Relaxed point defects in SnS (Cmcm)

Each is one defect in a periodic cell, named by the atoms that it adds and removes. Nearby atoms may have rearranged, and its site needn't be the most stable one. Unless it was free, the lattice is the bulk crystal's, which may come from another functional.

One Sn vacancy (S24Sn23, charge -2), loosely relaxed in r2SCAN+rVV10:
47
Lattice="0 -11.5654 0 -6.0933 -5.7827 8.126 -6.0933 -5.7827 -8.126" pbc="T T T"
S -6.016 -13.204 -7.114
Sn -7.796 -12.996 -5.154
S -6.165 -9.701 -5.169
Sn -3.839 -13.014 -5.095
Sn -5.843 -7.136 -5.147
S -4.088 -4.007 -5.098
S -8.253 -15.524 -5.009
S -8.078 -19.184 -3.064
Sn -6.395 -15.956 -3.107
S -6.057 -13.415 -3.094
S -4.104 -7.563 -3.131
Sn -2.314 -4.4 -3.082
Sn -8.401 -10.177 -3.015
Sn -4.186 -10.129 -2.927
S -2.163 -9.743 -1.087
Sn -9.938 -18.795 -0.992
S -8.12 -15.524 -1.038
Sn -7.854 -12.985 -1.019
Sn -3.783 -12.973 -1.036
S -10.177 -9.79 -0.997
S -6.08 -9.731 -1.013
Sn -5.837 -7.194 -1.031
S -4.115 -3.937 -1.05
Sn -1.708 -7.214 -0.933
S -8.102 -19.216 1.013
Sn -10.529 -16.021 1.017
Sn -6.323 -15.943 1.017
S -10.068 -13.397 1.007
S -6.066 -13.394 1.012
S -2.095 -13.349 1.016
Sn -8.438 -10.205 1.015
Sn -4.181 -10.146 1.025
S -4.035 -7.595 1.01
Sn -2.209 -4.348 1.019
S -6.078 -9.73 3.042
S -8.116 -15.527 3.067
Sn -7.856 -12.988 3.057
Sn -3.786 -12.973 3.076
Sn -5.832 -7.194 3.07
S -4.115 -3.935 3.079
Sn -4.193 -10.124 4.955
S -8.08 -19.188 5.086
Sn -6.396 -15.952 5.141
S -6.058 -13.412 5.12
S -4.106 -7.557 5.163
S -6.162 -9.699 7.199
Sn -5.85 -7.132 7.182

One Sn vacancy (S24Sn23), loosely relaxed in r2SCAN+rVV10:
47
Lattice="0 -11.5654 0 -6.0933 -5.7827 8.126 -6.0933 -5.7827 -8.126" pbc="T T T"
S -5.849 -13.733 -7.321
Sn -3.811 -12.894 -5.052
S -6.199 -9.674 -5.1
Sn -5.832 -7.084 -5.093
S -8.223 -15.71 -5.009
Sn -7.99 -13.243 -5.01
S -4.076 -3.913 -4.969
Sn -8.104 -10.188 -3.379
S -4.062 -7.535 -3.111
S -8.13 -19.264 -2.987
Sn -6.395 -15.99 -3.041
S -6.134 -13.44 -3.032
Sn -4.167 -10.116 -2.928
S -2.164 -9.788 -1.156
Sn -9.804 -18.581 -1.047
S -8.186 -15.534 -0.96
Sn -7.869 -12.951 -1.006
Sn -3.804 -12.966 -1.019
S -6.075 -9.743 -1.039
Sn -1.674 -7.271 -1.017
Sn -5.782 -7.203 -1.017
S -4.076 -3.947 -1.038
S -10.874 -20.914 -0.331
S -2.012 -13.363 0.941
Sn -2.184 -4.395 0.916
S -8.117 -19.134 1.037
Sn -10.389 -15.883 0.959
Sn -6.301 -15.95 1.023
S -6.048 -13.385 1.013
Sn -4.281 -10.2 0.978
S -4.005 -7.651 1.021
S -10.142 -13.336 1.075
Sn -8.597 -10.098 1.109
Sn -3.781 -13.008 3.013
S -6.123 -9.739 3.005
Sn -5.832 -7.181 3.019
S -4.006 -3.986 2.96
S -8.106 -15.518 3.06
Sn -7.815 -12.96 3.07
Sn -4.229 -10.152 4.927
S -3.977 -7.568 4.992
S -8.061 -19.132 5.08
Sn -6.391 -15.965 5.134
S -6.033 -13.415 5.063
Sn -8.352 -10.15 5.073
S -6.077 -9.673 7.111
Sn -5.935 -7.139 7.196

One Sn vacancy (S24Sn23, charge +2), relaxed in r2SCAN+rVV10:
47
Lattice="0 -11.5654 0 -6.0933 -5.7827 8.126 -6.0933 -5.7827 -8.126" pbc="T T T"
S -6.736 -15.578 -7.117
S -7.951 -15.601 -5.399
Sn -5.928 -7.081 -5.211
S -4.13 -3.93 -5.057
S -6.066 -9.64 -5.011
Sn -7.932 -13.042 -4.903
Sn -4.391 -10.188 -3.076
S -8.122 -19.169 -3.009
S -6.059 -13.369 -2.988
Sn -6.231 -15.935 -2.899
Sn -8.409 -10.163 -2.945
S -3.839 -7.651 -2.869
Sn -1.838 -7.244 -1.199
S -6.141 -9.708 -1.058
Sn -9.81 -18.737 -1.024
S -8.159 -15.533 -0.962
Sn -7.845 -12.97 -0.977
Sn -3.83 -12.971 -1.042
S -10.222 -9.714 -1.039
S -4.075 -3.982 -1.04
Sn -5.804 -7.16 -0.947
S -1.867 -9.805 -0.704
Sn -6.397 -15.966 1.017
Sn -10.403 -15.877 1.012
S -6.025 -13.409 1.012
S -10.157 -13.283 1.014
Sn -8.559 -10.228 1.012
Sn -4.477 -10.225 1.015
S -8.065 -7.668 1.014
S -4.071 -7.648 1.02
Sn -2.289 -4.412 1.014
S -1.904 -1.82 1.015
S -8.159 -15.534 2.998
Sn -7.842 -12.972 3.007
Sn -5.806 -7.159 2.985
Sn -9.813 -18.736 3.06
Sn -3.819 -12.969 3.078
S -6.145 -9.708 3.093
S -4.069 -3.98 3.076
Sn -6.232 -15.937 4.934
S -3.836 -7.65 4.888
S -8.123 -19.174 5.041
S -6.058 -13.368 5.02
Sn -8.415 -10.165 4.973
Sn -4.394 -10.185 5.106
S -6.066 -9.642 7.044
Sn -5.941 -7.084 7.253

One interstitial Sn atom (S24Sn25, charge +2), loosely relaxed in r2SCAN+rVV10:
49
Lattice="0 -11.5654 0 -6.0933 -5.7827 8.126 -6.0933 -5.7827 -8.126" pbc="T T T"
Sn -5.495 -15.299 -7.11
S -6.054 -12.909 -7.109
Sn -5.774 -7.176 -5.07
S -3.996 -3.851 -5.108
S -8.248 -15.311 -5.018
Sn -7.765 -12.822 -5.002
S -6.119 -9.727 -5.042
Sn -8.268 -10.117 -3.177
S -8.067 -19.137 -3.105
Sn -6.392 -15.895 -3.062
S -4.05 -7.553 -3.119
S -6.003 -13.338 -3.036
Sn -4.293 -10.127 -3.045
Sn -9.694 -18.596 -1.094
S -8.161 -15.437 -1.051
S -2.145 -9.522 -1.084
Sn -1.663 -7.033 -1.09
S -4.146 -4.052 -1.096
Sn -3.804 -13.078 -0.96
Sn -7.811 -12.885 -1.022
S -10.085 -9.637 -0.986
S -6.144 -9.624 -1.048
Sn -5.762 -7.04 -1.043
S -8.029 -19.075 1.013
Sn -10.465 -15.91 1.012
Sn -6.479 -15.933 1.01
S -6.042 -13.39 1.011
S -10.122 -13.338 1.01
Sn -1.695 -11.107 1.007
Sn -8.128 -10.078 1.011
Sn -4.526 -9.951 1.013
S -4.068 -7.453 1.01
Sn -2.553 -4.692 1.008
S -2.05 -2.246 1.013
Sn -3.804 -13.067 2.999
Sn -9.695 -18.594 3.122
S -8.164 -15.437 3.075
Sn -7.809 -12.885 3.051
S -6.14 -9.63 3.08
Sn -5.765 -7.046 3.07
S -4.145 -4.046 3.118
S -8.069 -19.129 5.13
Sn -6.396 -15.902 5.079
S -5.998 -13.346 5.055
Sn -4.289 -10.127 5.07
S -4.05 -7.553 5.144
Sn -8.252 -10.111 5.197
S -6.12 -9.726 7.069
Sn -5.774 -7.174 7.096

One interstitial Sn atom (S24Sn25, charge +4), relaxed in r2SCAN+rVV10:
49
Lattice="0 -11.5654 0 -6.0933 -5.7827 8.126 -6.0933 -5.7827 -8.126" pbc="T T T"
S -6.037 -13.395 -7.124
Sn -6.257 -15.971 -6.99
S -6.179 -9.646 -5.331
Sn -7.936 -13.01 -5.155
S -8.086 -15.559 -5.016
Sn -5.554 -7.154 -5.005
S -4.081 -3.938 -5.029
Sn -6.246 -15.987 -3.051
S -8.001 -7.621 -3.05
S -6.101 -13.258 -3.048
Sn -5.624 -10.755 -3.047
Sn -2.827 -10.336 -3.046
Sn -8.549 -10.113 -3.049
S -3.904 -7.863 -3.047
S -8.088 -15.554 -1.085
S -10.19 -9.706 -1.077
Sn -5.555 -7.152 -1.085
S -4.078 -3.941 -1.066
Sn -9.733 -18.64 -1.041
Sn -1.641 -7.061 -1.012
Sn -7.937 -13.006 -0.937
Sn -3.832 -12.991 -0.864
S -6.188 -9.645 -0.762
S -2.098 -9.613 -0.712
Sn -6.265 -15.977 0.887
S -10.115 -13.335 0.944
Sn -2.199 -4.364 0.916
S -8.1 -19.139 1.011
Sn -10.349 -15.918 0.959
S -6.041 -13.398 1.02
S -2.008 -13.361 1.017
Sn -8.282 -10.142 1.124
Sn -4.255 -10.134 1.068
S -4.023 -7.55 1.085
S -8.183 -15.404 2.745
Sn -9.922 -18.772 2.896
Sn -7.737 -12.851 3.045
Sn -5.853 -7.111 3.036
Sn -3.635 -12.852 3.075
S -6.167 -9.664 3.081
S -4.095 -3.918 3.104
S -8.148 -18.898 5.076
Sn -5.858 -15.801 5.076
S -6.064 -13.296 5.079
Sn -4.295 -10.056 5.08
Sn -8.263 -9.981 5.079
S -4.04 -7.469 5.071
S -6.164 -9.664 7.074
Sn -5.852 -7.113 7.12

One interstitial Sn atom (S24Sn25), loosely relaxed in r2SCAN+rVV10:
49
Lattice="0 -11.5654 0 -6.0933 -5.7827 8.126 -6.0933 -5.7827 -8.126" pbc="T T T"
Sn -6.696 -16.289 -7.117
S -6.432 -12.525 -6.99
S -6.129 -9.673 -5.169
S -4.08 -3.95 -5.224
S -8.152 -15.469 -5.108
Sn -5.803 -7.126 -5.101
Sn -8.011 -12.898 -4.971
Sn -3.891 -12.95 -4.938
S -5.999 -13.346 -3.181
Sn -6.321 -15.905 -3.059
Sn -8.278 -10.238 -3.126
S -4.036 -7.654 -3.091
Sn -2.366 -4.353 -3.115
Sn -4.309 -10.187 -3.014
S -8.058 -7.667 -3.018
S -8.041 -15.417 -1.061
S -9.859 -10.478 -1.102
S -6.062 -9.786 -1.058
Sn -9.251 -18.147 -0.976
S -4.185 -15.456 -1.048
Sn -7.84 -12.915 -0.959
Sn -3.851 -12.938 -0.975
Sn -5.864 -7.228 -0.96
Sn -2.121 -7.078 -1.007
S -2.325 -9.689 -0.868
Sn -11.24 -20.053 -0.275
Sn -6.299 -15.953 0.938
Sn -10.565 -15.99 1.008
S -10.036 -13.344 1.009
Sn -4.305 -10.173 0.979
S -7.911 -7.752 0.97
Sn -2.229 -4.286 1.008
S -6.028 -13.427 1.122
S -2.138 -13.297 1.141
Sn -8.277 -10.314 1.069
S -4.146 -7.605 1.12
S -8.127 -15.563 3.021
Sn -7.898 -13.034 3.076
Sn -3.895 -12.982 3.116
Sn -5.91 -7.18 3.058
S -4.224 -15.543 3.246
S -6.181 -9.702 3.202
Sn -6.371 -16.023 4.903
S -8.193 -19.16 5.132
Sn -4.458 -10.132 5.154
S -4.051 -7.608 5.185
S -6.172 -13.471 5.434
S -6.235 -9.678 7.222
Sn -5.696 -7.048 7.166

One interstitial Sn atom (S24Sn25, charge +1, atomic moments summing to 0.6 μB), loosely relaxed in r2SCAN+rVV10:
49
Lattice="0 -11.5654 0 -6.0933 -5.7827 8.126 -6.0933 -5.7827 -8.126" pbc="T T T"
Sn -6.759 -16.321 -7.086
S -6.45 -12.533 -7.013
S -6.124 -9.638 -5.164
S -4.074 -3.937 -5.239
S -8.172 -15.493 -5.077
Sn -5.756 -7.117 -5.062
Sn -8.008 -12.913 -4.962
Sn -3.871 -12.941 -4.936
S -6.008 -13.357 -3.174
Sn -6.273 -15.918 -3.081
Sn -8.288 -10.204 -3.134
S -4.029 -7.662 -3.106
Sn -2.375 -4.353 -3.116
S -8.051 -19.181 -3.037
Sn -4.31 -10.198 -3.013
S -8.003 -15.556 -1.065
S -9.859 -10.518 -1.091
S -6.073 -9.755 -1.066
Sn -9.223 -18.107 -0.991
S -4.171 -15.443 -1.036
Sn -7.906 -13.002 -0.951
Sn -3.88 -12.922 -0.997
Sn -2.109 -7.067 -1.007
S -2.31 -9.684 -0.872
Sn -5.817 -7.206 -0.95
Sn -11.225 -20.041 -0.303
Sn -10.598 -16.026 1.019
Sn -6.241 -15.962 0.98
S -10.012 -13.404 0.996
Sn -4.341 -10.185 0.972
S -7.909 -7.713 0.983
Sn -2.232 -4.224 1.001
S -6.04 -13.428 1.098
S -2.155 -13.211 1.14
Sn -8.272 -10.288 1.072
S -4.136 -7.625 1.132
S -8.116 -15.564 3.023
Sn -7.895 -13.034 3.035
Sn -3.914 -12.947 3.121
Sn -5.91 -7.169 3.059
S -4.218 -15.508 3.245
S -6.194 -9.697 3.201
Sn -6.385 -16.024 4.909
S -8.191 -19.153 5.128
Sn -4.518 -10.178 5.144
S -4.057 -7.672 5.202
S -6.156 -13.468 5.448
S -6.253 -9.648 7.228
Sn -5.685 -7.049 7.157

One interstitial Sn atom (S24Sn25, charge +3, atomic moments summing to 0.7 μB), relaxed in r2SCAN+rVV10:
49
Lattice="0 -11.5654 0 -6.0933 -5.7827 8.126 -6.0933 -5.7827 -8.126" pbc="T T T"
S -6.008 -13.385 -7.11
Sn -6.257 -15.962 -6.991
S -6.189 -9.606 -5.331
Sn -7.924 -13.024 -5.137
S -8.1 -15.577 -5.03
Sn -5.548 -7.141 -5.008
S -4.081 -3.939 -5.03
Sn -6.263 -16.025 -3.051
Sn -5.613 -10.821 -3.052
S -8.012 -7.61 -3.052
S -6.115 -13.381 -3.048
Sn -2.795 -10.339 -3.042
Sn -8.52 -10.099 -3.05
S -3.897 -7.864 -3.047
S -8.103 -15.572 -1.068
S -10.188 -9.714 -1.091
Sn -5.548 -7.14 -1.081
S -4.077 -3.941 -1.065
Sn -9.747 -18.64 -1.029
Sn -7.925 -13.018 -0.957
Sn -1.643 -7.048 -0.987
Sn -3.84 -12.985 -0.894
S -6.195 -9.607 -0.766
S -2.08 -9.579 -0.678
Sn -6.263 -15.968 0.889
S -10.116 -13.333 0.912
Sn -2.182 -4.343 0.919
S -8.124 -19.121 1.03
Sn -10.354 -15.909 0.979
S -6.013 -13.389 1.006
S -2.031 -13.34 0.998
Sn -4.264 -10.123 1.049
Sn -8.268 -10.124 1.117
S -4.026 -7.547 1.118
S -8.166 -15.373 2.715
Sn -9.931 -18.766 2.924
Sn -7.739 -12.84 3.022
Sn -3.652 -12.855 3.062
S -6.168 -9.652 3.072
Sn -5.865 -7.096 3.051
S -4.095 -3.93 3.116
S -8.131 -18.991 5.074
Sn -5.866 -15.763 5.077
S -6.071 -13.262 5.08
Sn -4.305 -10.063 5.08
Sn -8.273 -10.027 5.078
S -4.037 -7.495 5.071
S -6.167 -9.654 7.084
Sn -5.861 -7.101 7.107

One interstitial S atom (S25Sn24, charge -2), loosely relaxed in r2SCAN+rVV10:
49
Lattice="0 -11.5654 0 -6.0933 -5.7827 8.126 -6.0933 -5.7827 -8.126" pbc="T T T"
Sn -6.071 -16.006 -6.892
S -5.931 -13.417 -6.864
S -8.225 -15.492 -5.117
Sn -7.944 -12.941 -5.077
Sn -6.11 -7.178 -5.1
S -6.201 -9.768 -4.95
S -3.898 -3.887 -4.853
Sn -4.633 -10.736 -3.052
Sn -8.344 -10.129 -3.051
S -8.264 -19.133 -3.045
Sn -5.858 -15.778 -3.041
S -6.234 -13.046 -3.045
S -2.815 -8.74 -3.048
S -4.621 -6.582 -3.048
S -3.882 -3.89 -1.23
Sn -10.118 -18.801 -1.108
S -6.195 -9.77 -1.147
S -8.236 -15.488 -0.977
Sn -7.939 -12.936 -1.014
Sn -2.011 -7.365 -0.99
Sn -6.107 -7.18 -0.989
S -10.139 -9.789 -0.867
Sn -3.841 -12.917 -0.843
S -1.726 -9.946 -0.552
S -4.057 -7.615 0.73
Sn -6.065 -15.996 0.795
S -5.929 -13.406 0.764
Sn -10.134 -15.933 0.883
S -2.003 -13.413 0.922
Sn -8.258 -10.193 0.939
S -8.106 -19.202 1.106
Sn -4.043 -10.153 1.146
Sn -2.152 -4.41 1.087
S -10.155 -13.391 1.304
S -7.823 -15.74 2.575
Sn -9.946 -18.7 2.871
S -4.042 -4.007 2.889
Sn -8.103 -13.157 3.016
S -5.981 -9.75 3.028
Sn -4.018 -13.018 3.146
Sn -5.975 -7.197 3.163
Sn -6.659 -15.909 5.081
S -5.818 -13.458 5.077
Sn -8.085 -10.215 5.076
Sn -4.141 -10.153 5.076
S -7.821 -7.59 5.074
S -4.023 -7.604 5.071
Sn -5.974 -7.201 6.996
S -5.983 -9.755 7.12

One interstitial S atom (S25Sn24), loosely relaxed in r2SCAN+rVV10:
49
Lattice="0 -11.5654 0 -6.0933 -5.7827 8.126 -6.0933 -5.7827 -8.126" pbc="T T T"
S -6.132 -13.453 -7.204
Sn -6.496 -16.01 -7.142
S -8.187 -15.499 -5.094
Sn -7.844 -12.968 -5.098
S -6.131 -9.725 -5.128
Sn -5.867 -7.182 -5.103
S -4.084 -3.88 -5.062
Sn -2.455 -4.659 -3.198
S -8.073 -19.183 -3.069
Sn -6.421 -15.936 -3.071
S -6.084 -13.388 -3.058
Sn -8.374 -10.172 -3.071
Sn -4.188 -10.083 -3.075
S -4.07 -7.47 -3.04
S -1.879 -2.213 -2.476
Sn -9.874 -18.713 -1.096
Sn -7.871 -12.94 -1.09
S -2.069 -9.766 -1.097
S -10.189 -9.713 -1.051
S -8.163 -15.493 -1.036
S -6.161 -9.711 -0.985
Sn -5.833 -7.175 -1.018
Sn -1.839 -7.168 -0.999
Sn -3.894 -13.007 -0.885
S -4.22 -4.011 -0.916
S -8.178 -19.143 0.945
Sn -6.316 -15.923 0.905
Sn -8.42 -10.12 0.943
S -3.947 -7.709 0.902
Sn -10.387 -15.937 1.009
S -10.09 -13.385 1.042
S -2.061 -13.367 1.045
S -6.065 -13.343 1.035
Sn -2.256 -4.373 1.048
Sn -4.522 -10.204 1.061
Sn -10.124 -18.663 2.735
Sn -5.665 -6.983 2.939
Sn -7.859 -12.911 3.012
S -4.05 -3.955 3.024
Sn -3.822 -12.949 3.068
S -6.243 -9.534 3.103
S -8.164 -15.412 3.152
S -8.067 -18.04 4.312
Sn -6.302 -15.821 5.114
S -6.119 -13.192 5.056
Sn -4.45 -10.153 5.052
S -4.017 -7.592 5.093
Sn -5.745 -7.156 7.14
S -6.02 -9.76 7.214

One interstitial S atom (S25Sn24, charge -1, atomic moments summing to 0.7 μB), loosely relaxed in r2SCAN+rVV10:
49
Lattice="0 -11.5654 0 -6.0933 -5.7827 8.126 -6.0933 -5.7827 -8.126" pbc="T T T"
Sn -6.153 -15.999 -6.969
S -5.951 -13.42 -6.998
Sn -6.04 -7.175 -5.17
S -8.108 -15.555 -5.067
Sn -7.929 -12.997 -5.084
S -6.081 -9.744 -4.986
S -3.98 -3.914 -4.938
S -8.168 -19.165 -3.05
Sn -4.532 -10.616 -3.052
S -2.985 -8.544 -3.053
S -4.65 -6.517 -3.052
Sn -6.041 -15.747 -3.046
S -6.1 -13.121 -3.042
Sn -8.36 -10.142 -3.047
S -3.969 -3.918 -1.152
Sn -10.039 -18.817 -1.102
S -6.073 -9.748 -1.109
S -8.116 -15.551 -1.022
Sn -7.93 -12.992 -1.005
Sn -3.788 -12.945 -0.923
S -10.122 -9.807 -0.945
Sn -1.879 -7.359 -0.949
Sn -6.03 -7.178 -0.923
S -1.863 -9.951 -0.61
Sn -6.146 -15.987 0.868
Sn -10.239 -15.921 0.931
S -5.953 -13.41 0.902
S -1.985 -13.446 0.924
S -3.989 -7.605 0.908
Sn -8.326 -10.2 0.995
Sn -2.222 -4.414 1.036
S -10.084 -13.379 1.123
Sn -4.148 -10.147 1.103
S -8.078 -7.669 1.105
S -7.947 -15.738 2.638
Sn -9.887 -18.724 2.953
Sn -7.978 -13.14 2.97
S -4.027 -4.028 2.978
Sn -3.945 -13.039 3.128
S -6.013 -9.746 3.072
Sn -5.934 -7.202 3.121
Sn -6.68 -15.866 5.076
S -5.853 -13.413 5.078
Sn -8.239 -10.206 5.075
Sn -4.22 -10.164 5.071
S -7.944 -7.581 5.077
S -3.969 -7.617 5.08
Sn -5.936 -7.202 7.034
S -6.011 -9.746 7.086
